Relaxed surfaces of Co3Si (P63/mmc)

Miller indices refer to the conventional cell with roughly a = 5.0 Å, c = 4.0 Å. A slab's termination, or an adsorbate's site, needn't be the most stable one. Unless it was free, the lattice is the bulk crystal's, which may come from another functional.

A (10-10) slab with N added as an adsorbate (Co24NSi8, net moment 26 μB), relaxed in RPBE with the first 16 atoms held:
33
Lattice="4.0262 5.0146 0 -4.0262 5.0146 0 0 0 21.29" pbc="T T F"
Co -1.007 2.507 5.902
Si -1.007 5.015 5.901
Si 3.02 5.015 5.901
Co -1.007 7.522 5.902
Co -3.02 3.805 6.429
Co 1.007 3.805 6.429
Co -3.02 6.224 6.429
Co 1.007 6.224 6.429
Co -1.007 3.787 8.005
Co 3.02 3.787 8.005
Co -1.007 6.242 8.005
Co 3.02 6.242 8.005
Co 1.007 2.507 8.614
Co 1.007 7.522 8.614
Si -3.02 5.015 8.696
Si 1.007 5.015 8.696
Si -1.007 2.491 10.085
Co -1.007 5.015 10.147
Si -1.007 7.539 10.084
Co 3.02 5.015 10.175
Co 1.017 1.27 10.803
Co 0.997 3.745 10.803
Co 0.997 6.284 10.803
Co 1.016 8.759 10.803
Co -1.007 3.67 12.358
Co 3.02 3.805 12.376
Co 3.02 6.226 12.375
Co -1.007 6.362 12.358
Si 1.006 2.508 12.843
Si 1.007 7.522 12.843
Co -2.908 5.015 13.021
Co 0.895 5.015 13.021
N -1.007 5.015 13.531
